Relaxed structures: Fm-3m Co2FeSi(110) on Fd-3m LaRh2(110)

2 cells of Co2FeSi(110) on 1 of LaRh2(110), with [001] along [1-10]; the film is strained by −3.5% and −3.5% in the plane and +3.8% along its normal. The learned potential PET-MAD placed the film on the substrate, for up to three pairs of terminations. DFT then relaxed up to 6 Å on each side of the interface, with the rest of the substrate held and the rest of the film rigid, and the same atoms of each slab alone.

The strained slab of Fm-3m Co2FeSi(110) alone (24 Co, 12 Fe and 12 Si atoms), relaxed in r2SCAN+rVV10:
48
Lattice="5.3938 0 0 0 7.628 0 0 0 24" pbc="T T F"
Fe 1.345 2.86 6.936
Si 4.042 2.859 6.929
Fe 1.345 6.673 6.936
Si 4.042 6.673 6.929
Co 2.735 0.952 7.087
Co 5.349 0.952 7.087
Co 2.735 4.766 7.087
Co 5.349 4.766 7.087
Si 1.345 0.953 8.964
Fe 4.042 0.953 9.019
Co 0.01 2.86 9.022
Co 2.68 2.86 9.022
Si 1.345 4.766 8.964
Fe 4.042 4.766 9.019
Co 0.01 6.673 9.022
Co 2.68 6.673 9.022
Co 2.696 0.953 11.031
Co 5.388 0.953 11.031
Fe 1.345 2.86 11.008
Si 4.042 2.86 11.008
Co 2.696 4.766 11.031
Co 5.388 4.766 11.031
Fe 1.345 6.673 11.008
Si 4.042 6.673 11.008
Si 1.345 0.953 13.025
Fe 4.042 0.953 13.025
Co 2.693 2.86 13.025
Co 5.39 2.86 13.025
Si 1.345 4.766 13.025
Fe 4.042 4.766 13.025
Co 2.693 6.673 13.025
Co 5.39 6.673 13.025
Co 2.693 0.953 15.076
Co 5.39 0.953 15.076
Fe 1.345 2.86 15.076
Si 4.042 2.86 15.076
Co 2.693 4.766 15.076
Co 5.39 4.766 15.076
Fe 1.345 6.673 15.076
Si 4.042 6.673 15.076
Si 1.345 0.953 17.127
Fe 4.042 0.953 17.127
Co 2.693 2.86 17.127
Co 5.39 2.86 17.127
Si 1.345 4.766 17.127
Fe 4.042 4.766 17.127
Co 2.693 6.673 17.127
Co 5.39 6.673 17.127

The interface (24 Co, 12 Fe, 10 La, 20 Rh and 12 Si atoms), relaxed in r2SCAN+rVV10:
78
Lattice="5.3938 0 0 0 7.628 0 0 0 38.4" pbc="T T F"
Rh 2.714 3.082 6.797
La 0.003 3.451 7.463
La 2.698 5.859 7.772
Rh 1.352 0.948 8.038
Rh 4.048 0.943 8.039
Rh 0.004 6.635 9.169
Rh 2.7 2.842 9.313
Rh 1.335 4.753 10.489
Rh 4.056 4.758 10.489
La 5.389 1.975 10.553
La 2.693 7.601 10.61
Rh 0 6.656 11.894
Rh 2.697 2.889 11.951
Rh 1.348 0.953 13.262
Rh 4.045 0.953 13.262
La 0 3.814 13.262
La 2.697 5.721 13.262
Rh 2.693 2.905 14.581
Rh 5.385 6.651 14.612
La 2.694 0.001 15.862
La 5.386 1.865 15.95
Rh 1.353 4.797 16.006
Rh 4.035 4.778 16.009
Rh 2.635 2.679 17.157
Rh 0.005 6.855 17.353
La 5.384 3.844 18.604
La 2.723 6.13 18.652
Rh 4.078 1.12 18.945
Rh 1.347 0.936 19.103
Rh 2.659 3.37 19.568
Fe 4.193 7.335 21.176
Si 1.437 7.322 21.287
Co 0.112 1.629 21.366
Co 2.784 1.616 21.364
Fe 4.193 3.547 21.432
Si 1.394 3.574 21.5
Co 2.781 5.439 21.482
Co 0.094 5.455 21.513
Fe 1.452 1.607 23.343
Si 4.143 1.61 23.334
Co 2.802 3.515 23.449
Fe 1.452 5.444 23.416
Si 4.136 5.441 23.392
Co 0.086 7.35 23.377
Co 2.813 7.345 23.362
Co 0.085 3.519 23.464
Co 0.105 1.618 25.403
Co 2.787 1.616 25.402
Si 1.445 3.524 25.421
Fe 4.14 3.522 25.426
Co 0.1 5.438 25.423
Co 2.79 5.438 25.425
Si 1.448 7.344 25.379
Fe 4.143 7.346 25.382
Fe 1.445 1.618 27.416
Si 4.142 1.618 27.416
Co 0.097 3.525 27.416
Co 2.793 3.525 27.416
Fe 1.445 5.432 27.416
Si 4.142 5.432 27.416
Co 0.097 7.339 27.416
Co 2.793 7.339 27.416
Co 0.097 1.618 29.467
Co 2.793 1.618 29.467
Si 1.445 3.525 29.467
Fe 4.142 3.525 29.467
Co 0.097 5.432 29.467
Co 2.793 5.432 29.467
Si 1.445 7.339 29.467
Fe 4.142 7.339 29.467
Fe 1.445 1.618 31.517
Si 4.142 1.618 31.517
Co 0.097 3.525 31.517
Co 2.793 3.525 31.517
Fe 1.445 5.432 31.517
Si 4.142 5.432 31.517
Co 0.097 7.339 31.517
Co 2.793 7.339 31.517

The interface (24 Co, 12 Fe, 10 La, 20 Rh and 12 Si atoms), relaxed in r2SCAN+rVV10:
78
Lattice="5.3938 0 0 0 7.628 0 0 0 38.4" pbc="T T F"
Rh 2.703 2.946 6.917
Rh 0.001 6.596 6.917
La 0 3.615 7.617
La 2.692 5.915 7.617
Rh 4.04 0.95 8.164
Rh 1.347 0.953 8.165
Rh 2.697 2.909 9.432
Rh 0.002 6.624 9.43
La 5.388 1.972 10.702
Rh 1.345 4.764 10.708
Rh 4.045 4.767 10.706
La 2.694 7.561 10.701
Rh 2.697 2.861 12.11
Rh 0 6.675 12.11
Rh 1.348 0.953 13.459
Rh 4.045 0.953 13.459
La 0 3.814 13.459
La 2.697 5.721 13.459
Rh 2.697 2.866 14.833
Rh 0.001 6.679 14.841
La 2.694 0.05 16.044
La 5.39 1.858 16.058
Rh 1.348 4.768 16.188
Rh 4.051 4.769 16.188
Rh 2.702 2.752 17.485
Rh 0.006 6.79 17.513
La 0.018 3.583 18.683
La 2.716 5.933 18.68
Rh 4.041 0.965 19.05
Rh 1.367 0.959 19.05
Si 2.703 0.901 21.116
Fe 0.006 0.927 21.163
Co 1.39 2.837 21.335
Co 4.016 2.837 21.334
Fe 0.005 4.753 21.347
Co 1.35 6.632 21.343
Co 4.056 6.633 21.346
Si 2.702 4.726 21.413
Si 0.006 2.827 23.247
Co 1.348 0.931 23.282
Co 4.058 0.931 23.282
Fe 2.703 2.827 23.298
Si 0.006 6.659 23.285
Fe 2.703 6.662 23.278
Co 1.342 4.742 23.374
Co 4.063 4.742 23.374
Fe 0.006 0.932 25.291
Si 2.703 0.93 25.29
Co 1.359 2.832 25.325
Co 4.047 2.832 25.325
Fe 0.006 4.744 25.339
Si 2.703 4.744 25.336
Co 1.361 6.655 25.325
Co 4.045 6.655 25.325
Co 1.355 0.933 27.324
Co 4.052 0.933 27.324
Si 0.006 2.84 27.324
Fe 2.703 2.84 27.324
Co 1.355 4.747 27.324
Co 4.052 4.747 27.324
Si 0.006 6.654 27.324
Fe 2.703 6.654 27.324
Fe 0.006 0.933 29.375
Si 2.703 0.933 29.375
Co 1.355 2.84 29.375
Co 4.052 2.84 29.375
Fe 0.006 4.747 29.375
Si 2.703 4.747 29.375
Co 1.355 6.654 29.375
Co 4.052 6.654 29.375
Co 1.355 0.933 31.426
Co 4.052 0.933 31.426
Si 0.006 2.84 31.426
Fe 2.703 2.84 31.426
Co 1.355 4.747 31.426
Co 4.052 4.747 31.426
Si 0.006 6.654 31.426
Fe 2.703 6.654 31.426
